Relaxed structures from a DFT study of the aqueous cleavage of the Si-N bond of Si(NH2)3-NHCH3 (a cluster model of SiCN) by water (helped by H3PO4); 3 further explicit waters

They can include metastable forms and fragments. Learned potentials proposed many of the starting structures.

The reactants' complex (1 C, 21 H, 4 N, 8 O, 1 P and 1 Si atoms, singlet), relaxed in B3LYP-D4 in a continuum of water:
36
pbc="F F F"
C -0.249 3.171 -0.851
N -0.154 1.722 -1.184
Si -1.652 0.673 -1.035
N -1.995 0.825 0.656
N -2.67 1.283 -2.244
N -1.326 -0.955 -1.316
O 1.83 -2.687 4.408
O 0.117 0.157 2.269
P 1.323 -0.548 1.494
O 0.699 -1.887 0.878
O 1.732 0.289 0.304
O 2.379 -0.854 2.517
O -0.062 -3.645 2.706
O 1 0.986 -3.696
O 2.294 -0.824 -2.102
H 0.731 3.64 -1.004
H -0.547 3.29 0.198
H -0.989 3.655 -1.501
H 0.216 1.612 -2.154
H -2.205 1.767 0.994
H -2.735 0.205 0.995
H -2.751 2.283 -2.42
H -3.537 0.802 -2.475
H -1.233 -1.314 -2.263
H -0.782 -1.497 -0.644
H 1.502 -2.228 5.195
H 2.059 -1.966 3.761
H -0.663 0.402 1.673
H 0.377 -2.553 1.56
H 0.582 1.276 -0.583
H 0.549 -3.363 3.436
H -0.956 -3.466 3.035
H 1.526 0.307 -3.199
H 1.658 1.588 -4.075
H 2.094 -0.468 -1.197
H 1.839 -1.679 -2.136

The products' complex (1 C, 21 H, 4 N, 8 O, 1 P and 1 Si atoms, singlet), relaxed in B3LYP-D4 in a continuum of water:
36
pbc="F F F"
C 2.195 -1.092 -2.805
N 1.618 -0.422 -1.622
Si -0.518 -1.035 1.424
N -1.848 -0.812 0.026
N 0.369 -2.14 0.42
N 0.834 -1.238 2.837
O -0.14 0.579 1.418
O 0.661 2.916 -1.498
P -0.855 2.309 -1.528
O -1.624 3.215 -2.457
O -0.739 0.856 -2.018
O -1.35 2.341 -0.068
O -3.737 1.414 0.68
O 2.174 1.625 0.425
O -1.635 -1.563 2.549
H 3.098 -1.644 -2.514
H 1.453 -1.789 -3.215
H 2.45 -0.339 -3.561
H 2.269 0.243 -1.185
H -2.642 -0.226 0.332
H -2.244 -1.696 -0.309
H 1.083 -2.739 0.831
H 1.334 -1.101 -0.879
H 0.616 -0.631 3.633
H 1.773 -0.975 2.522
H 0.733 0.117 -1.852
H 1.234 2.491 -0.812
H -1.449 -0.311 -0.799
H 0.897 -2.192 3.205
H 1.42 1.223 0.924
H -2.883 1.842 0.394
H -3.821 1.626 1.621
H -0.656 1.236 0.848
H -2.561 -1.635 2.279
H -0.131 -2.666 -0.295
H 2.622 2.212 1.051

An intermediate (1 C, 21 H, 4 N, 8 O, 1 P and 1 Si atoms, singlet), relaxed in B3LYP-D4 in a continuum of water:
36
pbc="F F F"
C -1.116 1.153 2.368
N -0.472 0.496 1.198
Si -1.415 0.525 -0.405
N -2.977 1.182 -0.491
N -2.186 -1.218 0.05
N -0.65 2.29 -0.749
O -0.515 -0.188 -1.575
O 1.866 0.637 -2.023
P 2.71 0.947 -0.784
O 1.89 1.693 0.272
O 3.907 1.959 -1.269
O 3.476 -0.246 -0.241
O 0.271 -2.846 -1.961
O 0.114 -2.291 1.529
O 2.303 -2.584 -0.035
H -2.068 0.656 2.591
H -0.449 1.079 3.237
H -1.304 2.21 2.142
H -0.241 -0.488 1.448
H -3.831 0.644 -0.375
H -3.172 2.152 -0.72
H -2.633 -1.644 -0.768
H -1.472 -1.883 0.383
H -1.076 3.04 -0.195
H 0.367 2.293 -0.525
H 0.96 -2.454 1.038
H 0.414 0.181 -1.795
H 0.464 0.933 1.014
H -0.753 2.56 -1.733
H 3.562 2.789 -1.638
H -0.1 -1.943 -1.862
H 1.029 -2.842 -1.338
H 0.233 -2.678 2.409
H 2.99 -3.244 0.14
H -2.902 -1.174 0.784
H 2.775 -1.698 -0.123

An intermediate (1 C, 21 H, 4 N, 8 O, 1 P and 1 Si atoms, singlet), relaxed in B3LYP-D4 in a continuum of water:
36
pbc="F F F"
C 3.136 1.204 1.298
N 2.632 -0.122 1.744
Si 0.784 -0.67 1.272
N 0.121 0.743 2.089
N 1.001 -2.173 2.058
N 1.144 -0.485 -0.445
O -3.524 1.665 -3.625
O -0.85 2.712 0.514
P -1.309 2.043 -0.857
O 0.04 1.662 -1.618
O -2.052 3.052 -1.676
O -2.055 0.752 -0.532
O -0.988 -1.136 0.839
O -1.467 -3.044 -0.886
O -2.275 -1.016 -2.575
H 2.515 1.999 1.729
H 4.175 1.341 1.626
H 3.092 1.269 0.205
H 2.721 -0.174 2.765
H 0.72 1.202 2.776
H -0.766 0.547 2.556
H 1.845 -2.456 2.545
H 0.232 -2.816 2.222
H 0.662 -1.164 -1.035
H 2.127 -0.502 -0.717
H -3.279 0.746 -3.423
H -3.026 2.192 -2.958
H -0.431 2.014 1.136
H 0.518 0.87 -1.175
H 3.272 -0.844 1.395
H -1.463 -0.38 0.34
H -1.117 -1.948 0.251
H -1.761 -2.42 -1.597
H -0.668 -3.47 -1.234
H -2.182 -0.348 -1.846
H -1.524 -0.844 -3.163

An intermediate (1 C, 21 H, 4 N, 8 O, 1 P and 1 Si atoms, singlet), relaxed in B3LYP-D4 in a continuum of water:
36
pbc="F F F"
C -1.453 -1.238 1.256
N -1.459 -0.7 -0.127
Si -1.864 1.232 -0.382
N -2.287 3.149 -0.697
N -1.217 1.107 -2.018
N -3.495 0.962 0.051
O 4.637 -2.275 -0.174
O 1.483 1.111 -2.05
P 2.137 0.262 -0.881
O 1.383 -1.15 -1.058
O 1.748 0.837 0.469
O 3.607 0.125 -1.145
O 2.032 -2.806 0.924
O -0.758 1.707 0.755
O 1.954 -0.733 2.652
H -0.688 -0.716 1.841
H -1.229 -2.313 1.242
H -2.433 -1.078 1.723
H -2.119 -1.249 -0.688
H -3.022 3.315 -1.393
H -2.59 3.606 0.169
H -1.485 1.84 -2.676
H -0.536 -0.902 -0.54
H -4.198 1.692 0.102
H 1.439 -3.539 1.149
H -1.361 0.216 -2.497
H 4.335 -1.411 -0.54
H -3.867 0.065 0.349
H -1.458 3.663 -1.011
H 0.459 1.156 -2.024
H 1.598 -1.817 -0.34
H 1.984 -2.16 1.677
H 0.166 1.346 0.693
H 3.828 -2.636 0.235
H 1.916 -0.102 1.884
H 2.812 -0.57 3.072

An intermediate (1 C, 21 H, 4 N, 8 O, 1 P and 1 Si atoms, singlet), relaxed in B3LYP-D4 in a continuum of water:
36
pbc="F F F"
C 2.847 -0.137 2.16
N 1.402 0.213 2.134
Si 0.192 -0.7 0.889
N -1.181 0.336 1.617
N 0.385 -2.212 1.628
N 1.049 -0.033 -0.465
O 0.769 2.967 1.225
O -1.631 2.445 0.007
P -1.709 1.995 -1.46
O -0.177 1.983 -2.008
O -2.475 2.912 -2.372
O -2.192 0.521 -1.527
O -1.12 -1.326 -0.237
O -1.585 -0.903 -3.744
O -0.542 -2.893 -2.231
H 3.305 0.081 1.189
H 3.356 0.456 2.933
H 2.969 -1.204 2.384
H 1.307 1.228 1.93
H -1.013 0.694 2.563
H -2.044 -0.216 1.674
H -0.134 -3.033 1.333
H 1.057 -2.42 2.361
H 1.008 -0.583 -1.323
H 2.001 0.304 -0.341
H -0.074 2.866 0.712
H 1.429 3.221 0.563
H -1.41 1.188 1.011
H 0.355 1.351 -1.453
H 1.042 0.098 3.088
H -1.599 -0.545 -0.784
H -0.841 -2.005 -0.937
H -2.4 -1.112 -4.224
H -1.866 -0.327 -2.983
H -0.887 -2.242 -2.899
H 0.408 -2.971 -2.412
